Relaxed structures: KOsOBr4

A uniaxial stress strained KOsOBr4 along [001]. Positive strain is tensile. Indices refer to the conventional cell of the ordered crystal (C2/m). The atoms and the rest of the lattice relaxed, so that the only stress is the imposed one.

KOsOBr4 (C2/m), relaxed in r2SCAN+D3(BJ) (VASP):
{"group": "C2/m", "cell": {"a": 13.016, "b": 3.704, "c": 7.691, "beta": 107.88}, "sites": [["Br", "4i", 0.1404, 0.5, 0.34], ["Br", "4i", 0.147, 0.5, 0.8037], ["K", "2a", 0, 0, 0], ["O", "2c", 0, 0, 0.5], ["Os", "2d", 0, 0.5, 0.5]]}

KOsOBr4 (C2/m), relaxed in rev-vdW-DF2 (VASP):
{"group": "C2/m", "cell": {"a": 12.944, "b": 3.73, "c": 7.663, "beta": 107.8}, "sites": [["Br", "4i", 0.1426, 0.5, 0.3392], ["Br", "4i", 0.1487, 0.5, 0.8062], ["K", "2a", 0, 0, 0], ["O", "2c", 0, 0, 0.5], ["Os", "2d", 0, 0.5, 0.5]]}

KOsOBr4 (C2/m), relaxed in vdW-DF-cx (SIESTA):
{"group": "C2/m", "cell": {"a": 12.821, "b": 3.713, "c": 7.639, "beta": 107.95}, "sites": [["Br", "4i", 0.1444, 0.5, 0.3408], ["Br", "4i", 0.1503, 0.5, 0.8074], ["K", "2a", 0, 0, 0], ["O", "2c", 0, 0, 0.5], ["Os", "2d", 0, 0.5, 0.5]]}

KOsOBr4 (C2/m), -0.8% uniaxial strain along [001], relaxed in r2SCAN+D3(BJ) (VASP):
{"group": "C2/m", "cell": {"a": 13.04, "b": 3.706, "c": 7.629, "beta": 107.64}, "sites": [["Br", "4i", 0.1407, 0.5, 0.3392], ["Br", "4i", 0.1468, 0.5, 0.8047], ["K", "2a", 0, 0, 0], ["O", "2c", 0, 0, 0.5], ["Os", "2d", 0, 0.5, 0.5]]}

KOsOBr4 (C2/m), -0.8% uniaxial strain along [001], relaxed in rev-vdW-DF2 (VASP):
{"group": "C2/m", "cell": {"a": 12.964, "b": 3.732, "c": 7.599, "beta": 107.55}, "sites": [["Br", "4i", 0.1429, 0.5, 0.3383], ["Br", "4i", 0.1486, 0.5, 0.8073], ["K", "2a", 0, 0, 0], ["O", "2c", 0, 0, 0.5], ["Os", "2d", 0, 0.5, 0.5]]}

KOsOBr4 (C2/m), -0.8% uniaxial strain along [001], relaxed in vdW-DF-cx (SIESTA):
{"group": "C2/m", "cell": {"a": 12.853, "b": 3.714, "c": 7.572, "beta": 107.7}, "sites": [["Br", "4i", 0.1446, 0.5, 0.3399], ["Br", "4i", 0.15, 0.5, 0.8084], ["K", "2a", 0, 0, 0], ["O", "2c", 0, 0, 0.5], ["Os", "2d", 0, 0.5, 0.5]]}

KOsOBr4 (C2/m), -1.6% uniaxial strain along [001], relaxed in r2SCAN+D3(BJ) (VASP):
{"group": "C2/m", "cell": {"a": 13.066, "b": 3.707, "c": 7.568, "beta": 107.41}, "sites": [["Br", "4i", 0.1409, 0.5, 0.3384], ["Br", "4i", 0.1465, 0.5, 0.8057], ["K", "2a", 0, 0, 0], ["O", "2c", 0, 0, 0.5], ["Os", "2d", 0, 0.5, 0.5]]}

KOsOBr4 (C2/m), -1.6% uniaxial strain along [001], relaxed in rev-vdW-DF2 (VASP):
{"group": "C2/m", "cell": {"a": 12.995, "b": 3.733, "c": 7.537, "beta": 107.31}, "sites": [["Br", "4i", 0.1431, 0.5, 0.3374], ["Br", "4i", 0.1482, 0.5, 0.8082], ["K", "2a", 0, 0, 0], ["O", "2c", 0, 0, 0.5], ["Os", "2d", 0, 0.5, 0.5]]}

KOsOBr4 (C2/m), -1.6% uniaxial strain along [001], relaxed in vdW-DF-cx (SIESTA):
{"group": "C2/m", "cell": {"a": 12.879, "b": 3.716, "c": 7.511, "beta": 107.44}, "sites": [["Br", "4i", 0.1449, 0.5, 0.339], ["Br", "4i", 0.1497, 0.5, 0.8093], ["K", "2a", 0, 0, 0], ["O", "2c", 0, 0, 0.5], ["Os", "2d", 0, 0.5, 0.5]]}

KOsOBr4 (C2/m), -2.4% uniaxial strain along [001], relaxed in r2SCAN+D3(BJ) (VASP):
{"group": "C2/m", "cell": {"a": 13.092, "b": 3.709, "c": 7.506, "beta": 107.18}, "sites": [["Br", "4i", 0.1411, 0.5, 0.3375], ["Br", "4i", 0.1463, 0.5, 0.8067], ["K", "2a", 0, 0, 0], ["O", "2c", 0, 0, 0.5], ["Os", "2d", 0, 0.5, 0.5]]}

KOsOBr4 (C2/m), -2.4% uniaxial strain along [001], relaxed in rev-vdW-DF2 (VASP):
{"group": "C2/m", "cell": {"a": 13.022, "b": 3.735, "c": 7.476, "beta": 107.09}, "sites": [["Br", "4i", 0.1433, 0.5, 0.3366], ["Br", "4i", 0.148, 0.5, 0.8092], ["K", "2a", 0, 0, 0], ["O", "2c", 0, 0, 0.5], ["Os", "2d", 0, 0.5, 0.5]]}

KOsOBr4 (C2/m), -2.4% uniaxial strain along [001], relaxed in vdW-DF-cx (SIESTA):
{"group": "C2/m", "cell": {"a": 12.904, "b": 3.718, "c": 7.45, "beta": 107.21}, "sites": [["Br", "4i", 0.1451, 0.5, 0.3381], ["Br", "4i", 0.1495, 0.5, 0.8103], ["K", "2a", 0, 0, 0], ["O", "2c", 0, 0, 0.5], ["Os", "2d", 0, 0.5, 0.5]]}

KOsOBr4 (C2/m), -2.4% uniaxial strain along [001], other dimensions held, relaxed in r2SCAN+D3(BJ) (VASP):
{"group": "C2/m", "cell": {"a": 12.987, "b": 3.704, "c": 7.506, "beta": 107.47}, "sites": [["Br", "4i", 0.1419, 0.5, 0.3378], ["Br", "4i", 0.1477, 0.5, 0.8079], ["K", "2a", 0, 0, 0], ["O", "2c", 0, 0, 0.5], ["Os", "2d", 0, 0.5, 0.5]]}

KOsOBr4 (C2/m), -2.4% uniaxial strain along [001], other dimensions held, relaxed in rev-vdW-DF2 (VASP):
{"group": "C2/m", "cell": {"a": 12.92, "b": 3.73, "c": 7.476, "beta": 107.37}, "sites": [["Br", "4i", 0.144, 0.5, 0.3368], ["Br", "4i", 0.1494, 0.5, 0.8104], ["K", "2a", 0, 0, 0], ["O", "2c", 0, 0, 0.5], ["Os", "2d", 0, 0.5, 0.5]]}

KOsOBr4 (C2/m), -2.4% uniaxial strain along [001], other dimensions held, relaxed in vdW-DF-cx (SIESTA):
{"group": "C2/m", "cell": {"a": 12.803, "b": 3.713, "c": 7.45, "beta": 107.51}, "sites": [["Br", "4i", 0.1458, 0.5, 0.3382], ["Br", "4i", 0.1509, 0.5, 0.8116], ["K", "2a", 0, 0, 0], ["O", "2c", 0, 0, 0.5], ["Os", "2d", 0, 0.5, 0.5]]}
